Relaxed structures: amorphous Si87Mg13 oxynitride with 27% N

A learned potential made each cell by melting and quenching, and DFT then relaxed it at 0 K.

A cell of the glass, with its volume free (Mg5N16O45Si32), relaxed in r2SCAN+rVV10:
98
Lattice="10.9361 0 0 0 10.9361 0 0 0 10.9361" pbc="T T T"
Si 10.884 1.084 0.052
Si 9.669 9.166 0.087
O 2.185 5.932 0.218
O 1.386 0.322 0.289
O 9.865 10.738 0.282
Mg 0.542 4.043 0.376
O 3.657 1.443 0.739
O 0.041 8.283 0.708
N 8.12 8.67 0.687
O 6.1 2.053 0.799
O 3.399 9.736 0.986
O 10.86 2.271 1.126
O 8.616 5.903 1.13
Si 2.714 0.259 1.241
Si 7.163 3.159 1.189
O 4.175 7.312 1.384
Si 2.915 6.311 1.6
O 6.441 4.556 1.718
Si 4.286 8.82 2.001
O 5.831 9.317 2.129
Si 7.304 8.593 2.243
O 0.017 4.66 2.301
Si 7.492 5.654 2.291
Si 0.446 7.962 2.319
O 3.507 5.052 2.436
O 1.723 7.009 2.432
O 7.988 2.6 2.483
O 6.829 7.071 2.596
O 10.127 7.173 2.936
N 2.67 0.345 2.964
Mg 10.924 2.791 2.963
O 0.817 9.307 3.098
O 2.137 2.982 3.242
Si 10.064 5.559 3.291
O 3.478 8.805 3.423
N 8.454 5.017 3.524
O 8.228 9.078 3.5
Si 3.43 3.94 3.561
O 4.689 2.883 3.658
Si 2.234 9.817 3.792
Si 8.318 3.342 3.943
O 0.571 1.164 4.059
Si 2.154 1.53 4.063
N 9.648 2.69 4.637
O 10.585 5.542 4.828
Si 5.659 2.407 4.874
O 6.998 3.245 4.881
O 9.449 10.839 4.919
O 5.934 0.824 4.988
Si 8.747 9.404 5.047
O 3.282 4.49 5.098
Si 10.293 1.256 5.204
N 2.113 10.131 5.436
N 2.647 1.909 5.669
O 4.85 9.493 5.75
Si 10.533 6.711 5.904
O 7.408 9.674 5.926
O 1.199 7.039 6.028
N 9.617 8.241 6.025
Si 6.054 10.501 6.027
O 5.006 2.895 6.332
Si 3.376 3.347 6.265
Si 3.382 9.567 6.417
N 0.157 1.109 6.713
Si 1.951 0.717 6.816
O 3.211 8.153 7.188
O 5.939 0.166 7.545
N 9.976 6.3 7.493
Si 1.751 7.555 7.456
O 3.202 10.748 7.504
O 0.227 3.765 7.738
O 3.108 3.901 7.767
Si 9.953 8.054 7.828
Mg 5.96 2.244 7.986
O 0.581 8.581 8.042
Si 0.277 2.139 8.099
O 8.714 3.757 8.292
Si 10.047 4.798 8.326
N 1.865 1.618 8.353
O 1.833 6.506 8.653
N 7.529 1.312 9.069
Si 2.932 2.676 9.062
Si 6.597 10.827 9.079
O 6.874 9.18 9.16
N 4.566 2.497 9.4
Mg 2.87 5.189 9.442
N 9.378 8.464 9.421
N 10.279 1.889 9.542
Si 8.618 2.516 9.455
O 7.571 6.454 9.837
N 10.217 5.265 9.995
Si 7.764 8.083 9.99
O 5.438 0.052 10.209
O 2.11 3.55 10.15
Mg 0.629 6.871 10.18
Si 8.603 5.278 10.58
Si 4.958 1.534 10.722
N 8.088 3.61 10.744

A cell of the glass, with its volume free (Mg5N18O46Si34), relaxed in r2SCAN+rVV10:
103
Lattice="10.9817 0 0 0 10.9817 0 0 0 10.9817" pbc="T T T"
N 1.652 0.372 0.184
O 9.364 3.856 0.243
Mg 6.912 8.455 0.192
O 10.011 7.314 0.446
Si 1.824 2.058 0.45
N 2.614 4.717 0.704
O 5.341 4.607 0.768
Si 10.084 2.501 0.86
O 7.015 6.601 0.86
O 6.706 2.41 1.036
O 4.515 7.341 1.214
Si 4.215 8.951 1.154
N 0.639 2.987 1.347
Si 5.6 6.113 1.422
O 3.066 1.721 1.558
Si 2.443 0.103 1.73
Mg 8.536 5.756 1.733
Mg 3.907 3.497 1.789
Si 1.367 4.508 1.784
O 7.512 9.243 1.801
Si 10.745 7.31 1.926
O 9.143 1.944 2.032
O 0.647 8.637 2.026
O 0.363 5.784 2.07
N 3.39 9.83 2.204
Si 7.692 2.649 2.357
O 7.896 4.218 2.568
O 1.147 0.257 2.718
O 5.556 5.966 3.049
N 9.399 7.373 3.003
Si 8.508 8.979 2.992
O 2.307 4.133 3.097
Si 0.358 9.882 3.122
O 4.94 3.392 3.435
N 9.702 10.133 3.368
N 7.169 1.743 3.69
Si 5.265 4.877 4.183
O 1.272 9.318 4.344
Mg 8.589 0.53 4.354
Si 6.015 2.578 4.495
N 7.834 8.557 4.581
Si 2.506 4.335 4.69
Si 9.196 7.405 4.783
O 3.866 5.209 4.946
O 1.202 5.215 5.044
N 6.522 4.17 5.061
O 8.645 5.953 5.19
O 2.624 2.868 5.35
O 5.067 1.839 5.555
Si 8 4.601 5.745
N 10.728 7.607 5.721
O 9.156 3.414 5.807
Si 0.787 9.092 5.838
O 5.14 9.291 5.818
Si 6.802 9.257 5.79
O 3.148 0.218 5.916
O 7.362 10.852 5.993
Si 3.55 1.77 6.126
Si 0.602 6.14 6.218
O 10.963 10.465 6.246
Si 3.721 9.862 6.691
O 0.21 2.201 6.868
N 2.163 8.945 6.877
Si 10.184 3.48 7.109
O 7.454 8.44 7.061
N 10.696 5.112 7.237
Si 10.793 0.674 7.332
O 7.667 4.774 7.326
O 1.842 6.46 7.251
Si 7.615 0.576 7.534
O 9.21 0.746 7.519
O 7.04 2.099 7.544
O 3.455 2.102 7.704
O 5.243 3.949 7.693
Si 6.761 3.634 8.045
Si 1.891 7.818 8.164
N 4.253 10.103 8.241
O 9.556 3.246 8.608
Si 7.259 8.934 8.581
O 0.564 0.254 8.685
Si 4.139 3.23 8.658
Si 10.775 5.891 8.779
N 7.051 10.591 8.76
N 0.212 7.596 8.891
O 3.267 4.578 8.962
O 3.138 7.84 9.234
O 5.981 8.034 9.152
Si 4.485 8.845 9.295
O 9.285 5.726 9.435
Mg 5.213 0.404 9.579
O 8.469 8.388 9.612
N 7.177 3.896 9.694
Si 8.833 4.19 9.725
O 0.779 5.118 9.774
N 4.88 2.464 9.994
O 1.933 2.761 9.988
Si 2.173 4.407 10.119
Si 10.069 8.255 10.058
Si 0.246 0.146 10.27
O 10.517 9.713 10.536
O 10.211 1.357 10.694
Si 6.054 3.325 10.845
N 4.913 9.58 10.792

A cell of the glass, with its volume free (Mg5N16O45Si32), relaxed in r2SCAN+rVV10:
98
Lattice="10.7794 0 0 0 10.7794 0 0 0 10.7794" pbc="T T T"
N 10.28 4.299 0.699
O 10.754 1.568 0.808
O 3.659 9.727 0.979
Mg 9.448 8.475 1.168
Si 5.361 4.286 1.328
O 6.489 5.505 1.366
Si 3.523 6.586 1.509
O 9.265 10.271 1.541
O 3.948 5.027 1.637
Si 10.336 0.528 2.004
Si 9.305 4.519 1.987
N 4.812 7.574 2.148
O 2.12 6.779 2.299
Si 4.426 9.282 2.361
O 5.861 10.048 2.425
O 5.545 3.206 2.53
O 8.338 3.399 2.528
Si 6.289 6.733 2.47
O 7.711 7.626 2.537
O 0.831 10.497 2.725
O 7.465 1.06 2.874
O 9.25 5.659 3.076
N 10.476 7.891 3.066
O 9.974 1.552 3.259
Si 8.484 2.095 3.491
Mg 2.421 0.829 3.618
Si 1.162 6.978 3.6
Si 8.98 7.21 3.564
Si 6.433 0.123 3.657
N 3.625 9.868 3.689
O 6.223 5.888 3.837
O 3.305 2.504 3.866
Si 4.855 2.76 3.932
Si 0.441 9.482 4.088
O 1.134 5.504 4.379
O 5.534 1.288 4.498
N 1.584 8.237 4.625
O 9.764 9.914 4.692
O 7.158 9.982 4.768
O 7.987 2.368 5.044
Si 2.781 9.39 5.036
O 10.092 3.714 5.08
O 5.462 3.745 5.176
N 8.551 7.571 5.197
N 1.516 10.629 5.203
Si 6.221 5.299 5.347
Si 8.471 9.298 5.447
Si 0.446 4.744 5.66
Si 8.692 3.558 5.937
N 7.847 5.012 5.857
O 10.388 5.914 6.414
N 5.537 6.438 6.351
Mg 5.84 1.988 6.476
Si 8.813 6.36 6.466
O 3.517 9.314 6.457
O 3.199 5.056 6.726
Si 1.103 0.126 6.817
N 1.074 3.691 6.932
O 10.615 1.125 7.028
O 8.584 9.655 6.995
O 5.997 9.307 7.244
Si 4.338 6.017 7.373
N 9.056 3.072 7.53
O 4.654 0.722 7.561
O 0.885 9.508 7.594
Si 4.568 9.808 7.573
O 2.172 0.994 7.689
Si 10.701 2.617 7.676
Mg 6.566 7.598 7.74
Si 2.436 4.164 7.855
N 8.437 6.791 8.02
O 3.449 7.153 8.129
N 6.427 2.888 8.243
N 3.665 3.106 8.437
Si 3.47 1.455 8.489
Si 8.372 9.974 8.574
O 7.962 0.725 8.687
Si 7.947 2.38 8.7
O 5.051 5.301 8.705
Si 5.214 3.715 9.044
O 2.01 5.126 9.143
Si 0.615 9.028 9.131
O 3.979 9.49 9.071
O 0.293 2.727 9.281
Si 2.448 6.74 9.348
O 7.4 8.774 9.311
N 0.939 7.418 9.437
Si 8.756 7.736 9.352
N 9.716 9.231 9.393
O 3.463 0.979 10.04
O 1.564 9.937 10.134
O 8.618 2.67 10.174
Mg 10.708 5.831 10.166
Si 3.163 10.171 10.305
Si 10.178 2.768 10.663
O 5.384 3.579 10.668
O 3.29 6.908 10.728
O 9.13 6.958 10.724

A cell of the glass, with its volume free (Mg5N18O46Si34), relaxed in r2SCAN+rVV10:
103
Lattice="10.6921 0 0 0 10.6921 0 0 0 10.6921" pbc="T T T"
Si 2.296 6.605 0.125
N 9.779 9.127 0.096
O 1.345 10.621 0.163
N 3.938 1.25 0.386
Si 2.917 10.528 0.483
N 9.666 1.194 0.662
O 1.799 5.167 0.675
N 9.176 6.252 0.848
Si 7.449 6.719 0.946
Si 10.6 10.43 0.92
Si 2.842 3.969 0.965
Si 9.633 4.501 1.221
O 2.857 7.51 1.324
O 6.653 1.867 1.362
O 5.625 10.233 1.383
Si 5.228 1.129 1.522
O 8.405 3.475 1.503
O 6.431 5.711 1.633
Si 8.283 1.745 1.69
O 7.532 8.173 1.738
O 2.183 2.739 1.879
O 2.98 10.048 2.004
N 4.014 4.225 2.19
Si 6.812 9.585 2.253
O 8.022 10.659 2.327
N 0.218 9.898 2.538
Mg 9.487 8.194 2.616
Si 5.284 5.251 2.696
N 10.429 4.426 2.79
O 4.507 1.608 2.917
Si 2.965 7.13 2.906
Si 3.391 2.794 3.063
O 2 5.875 3.128
Si 1.828 9.768 3.121
O 9.056 1.883 3.214
N 4.56 6.725 3.324
O 6.052 4.197 3.6
O 6.006 9.205 3.593
Mg 9.438 0.04 3.821
Si 9.642 3.287 3.82
Si 0.538 5.644 3.759
O 2.339 8.348 3.752
N 10.339 6.986 4.023
Si 5.616 7.751 4.208
O 2.146 0.096 4.311
O 8.785 9.017 4.352
O 6.88 6.872 4.474
O 8.477 4.029 4.645
N 2.766 2.626 4.708
O 6.763 2.043 4.815
Si 6.886 3.692 4.848
O 0.028 2.643 4.873
O 1.119 4.95 5.219
Si 9.702 7.99 5.199
Si 1.386 3.344 5.442
Si 2.86 0.976 5.453
O 4.822 8.357 5.573
N 4.513 0.64 5.779
O 0.089 9.031 5.896
Si 6.155 1.31 6.105
N 6.277 4.37 6.205
Mg 7.061 6.263 6.217
Si 5.173 9.813 6.226
O 6.696 10.423 6.272
O 8.927 7.098 6.372
N 1.764 0.46 6.812
Mg 1.64 6.132 6.93
O 1.504 3.053 7.028
Si 1.183 9.459 7.034
O 2.194 8.17 7.132
N 6.793 2.08 7.547
Mg 4.072 7.532 7.535
O 3.372 5.508 7.556
Si 6.73 3.893 7.724
O 5.997 7.1 7.714
O 0.054 5.631 7.756
Si 9.333 6.298 7.806
O 4.704 9.483 7.766
Si 1.184 1.701 7.91
N 7.971 5.268 8.148
O 0.294 9.697 8.381
O 4.282 1.314 8.497
O 8.526 10.5 8.537
O 10.382 1.863 8.562
Si 7.441 1.028 8.775
Si 6.624 6.129 8.841
N 5.676 4.684 8.913
N 9.269 7.622 8.91
Si 3.993 5.005 8.977
Si 9.537 9.336 9.038
Si 4.74 10.512 9.04
O 1.985 1.778 9.3
O 6.265 0.125 9.495
O 8.121 2.242 9.64
Si 3.503 2.112 9.687
O 3.581 6.409 9.826
Si 9.732 2.298 10.009
N 3.471 3.746 10.039
O 3.682 9.681 9.985
O 6.824 7 10.189
O 0.921 7.203 10.253
Si 10.014 7.416 10.441
O 10.243 3.783 10.538

A cell of the glass, with its volume free (Mg5N16O45Si32), relaxed in r2SCAN+rVV10:
98
Lattice="10.7798 0 0 0 10.7798 0 0 0 10.7798" pbc="T T T"
O 4.896 8.36 0.025
Si 0.648 2.666 0.43
Si 9.892 5.164 0.469
Si 6.39 8.025 0.482
O 3.651 4.282 0.671
O 2.775 9.833 0.844
Mg 8.448 2.604 0.936
O 6.596 6.475 0.906
O 0.613 8.953 0.91
O 4.849 2.017 0.957
Si 1.959 5.08 0.986
Mg 4.789 10.425 1.022
O 10.437 1.539 1.164
O 8.509 4.644 1.277
O 0.349 5.719 1.292
O 1.437 3.551 1.527
Si 7.963 10.46 1.566
Si 4.551 3.481 1.726
N 6.836 9.114 1.727
O 6.079 4.072 1.799
Si 7.111 5.308 1.842
O 7.53 1.182 1.919
O 2.681 6.096 2.065
Si 1.66 9.475 2.08
O 9.367 10.237 2.407
Si 10.331 0.751 2.6
N 1.115 0.041 3.048
O 2.188 8.408 3.133
O 3.873 3.464 3.182
Si 5.833 8.899 3.189
N 5.045 10.41 3.188
O 7.474 5.763 3.34
Si 3.11 7.061 3.258
N 4.819 7.451 3.327
N 9.798 1.914 3.706
O 7.578 3.284 4.235
O 6.916 8.721 4.426
Si 5.623 0.518 4.523
Si 1.781 0.365 4.564
O 7.304 0.625 4.615
Si 8.282 1.876 4.611
Si 7.097 4.778 4.586
O 5.236 2.07 4.71
Si 4.419 3.494 4.763
N 5.441 4.95 4.871
N 3.086 6.345 4.866
Si 4.817 6.592 4.902
Si 10.566 2.538 5.128
O 2.958 10.402 5.239
N 1.247 1.688 5.389
O 0.126 4.129 5.366
O 7.875 5.283 5.863
Si 6.325 8.979 5.934
N 5.337 10.409 6.02
N 9.209 2.011 6.098
N 3.421 3.425 6.055
N 5.037 7.854 6.095
O 9.456 7.311 6.303
Si 3.817 9.328 6.331
Si 2.562 6.808 6.436
O 2.4 8.404 6.36
Si 2.259 2.481 6.62
O 9.79 10.12 6.579
Si 0.432 4.651 6.923
Si 8.746 5.971 6.966
O 7.523 8.92 6.999
Si 9.137 8.722 7.061
Si 9.416 0.809 7.277
N 1.258 6.086 7.272
O 1.218 3.375 7.551
O 9.761 4.879 7.591
O 2.541 1.246 7.72
O 3.902 9.643 7.944
Mg 4.617 0.667 8.008
O 3.476 6.571 7.95
O 8.085 0.604 8.203
O 10.648 1.183 8.231
O 7.828 6.43 8.216
O 9.541 8.41 8.622
Si 1.336 1.008 8.89
Si 2.047 6.321 8.863
Mg 4.254 8.109 8.998
O 4.673 2.6 9.08
O 1.355 10.225 9.323
Si 8.548 7.342 9.355
Si 7.425 0.555 9.675
Mg 3.041 3.52 9.659
O 2.155 7.839 9.656
N 5.746 0.277 9.848
N 1.89 5.195 10.021
O 7.381 8.207 10.006
N 1.701 2.027 10.127
Si 5.556 1.935 10.235
O 7.232 2.235 10.165
O 9.368 6.358 10.311
Si 1.68 9.168 10.448
O 10.16 3.635 10.649
O 8.385 10.573 10.73

A cell of the glass, with its volume free (Mg4N16O44Si32), relaxed in r2SCAN+rVV10:
96
Lattice="10.5815 0 0 0 10.5815 0 0 0 10.5815" pbc="T T T"
O 0.047 5.762 0.214
Mg 1.716 7.164 0.374
O 6.916 9.891 0.495
O 5.125 1.019 0.823
N 3.916 3.312 0.829
O 4.424 9.036 0.813
O 10.531 0.681 0.897
Si 3.621 1.61 1.002
Si 0.718 4.444 0.952
O 6.002 6.974 0.986
O 2.087 5.337 1.286
Si 5.541 10.083 1.337
O 0.445 8.45 1.518
Si 3.304 4.459 1.97
Si 0.01 10.086 1.974
O 0.151 3.988 2.363
O 4.439 5.504 2.357
Si 5.77 6.415 2.485
O 3.303 1.309 2.578
O 9.24 6.581 2.649
Mg 6.406 1.614 2.716
N 9.112 9.474 2.652
Si 9.972 7.986 2.82
N 5.811 10.316 2.915
N 6.913 5.178 3.168
O 1.042 10.422 3.191
N 2.539 3.735 3.275
O 8.039 1.228 3.69
O 5.151 2.897 3.657
N 5.354 7.608 3.668
Si 3.44 2.407 3.793
Si 8.482 5.671 3.809
Si 0.727 3.988 3.986
Si 8.394 10.25 4.067
O 0.275 8.133 4.195
Si 5.619 9.311 4.188
Si 6.012 4.196 4.296
O 9.525 4.551 4.337
Si 0.605 9.735 4.635
N 0.505 2.517 4.812
Mg 9.134 2.413 4.868
N 7.212 9.303 4.946
O 8.098 6.701 4.992
O 9.74 10.398 5.015
O 4.99 5.148 5.076
Si 4.739 6.772 5.057
O 3.145 6.987 5.087
O 4.44 9.94 5.197
O 7.098 3.498 5.304
N 3.052 1.862 5.361
N 1.603 4.698 5.532
Si 7.276 7.821 5.827
Si 3.22 0.198 5.926
Si 1.678 2.963 5.921
N 1.779 9.81 5.872
Si 2.297 6.108 6.188
O 5.712 7.433 6.181
O 8.442 1.737 6.605
O 5.706 1.787 6.705
Si 7.108 2.613 6.716
O 1.318 7.198 6.921
Si 1.185 8.799 7.212
O 3.509 5.852 7.292
O 7.925 7.746 7.274
N 10.218 9.294 7.431
N 3.478 0.47 7.647
O 1.515 2.875 7.564
Mg 9.39 0.686 8.049
Si 4.94 1.241 8.028
O 7.126 3.576 8.007
Si 9.063 8.424 8.16
O 10.42 4.834 8.342
O 2.02 9.152 8.625
O 5.997 0.266 8.751
Si 1.099 3.884 8.756
Si 2.325 0.152 8.885
O 0.731 0.822 8.895
Si 3.605 5.758 8.911
O 8.273 9.652 8.948
O 4.53 2.437 9.012
O 2.29 4.847 9.2
O 9.447 7.242 9.217
O 5.92 8.268 9.321
O 8.821 2.079 9.414
O 4.953 4.947 9.362
Si 7.825 3.307 9.479
Si 9.618 5.681 9.488
Si 6.755 9.647 9.491
O 8.377 4.79 9.93
N 3.51 7.041 9.979
Si 5.035 3.521 10.102
Si 0.865 1.485 10.408
N 0.771 3.182 10.353
N 2.515 0.872 10.487
O 6.563 3.173 10.549
Si 4.928 7.724 10.518
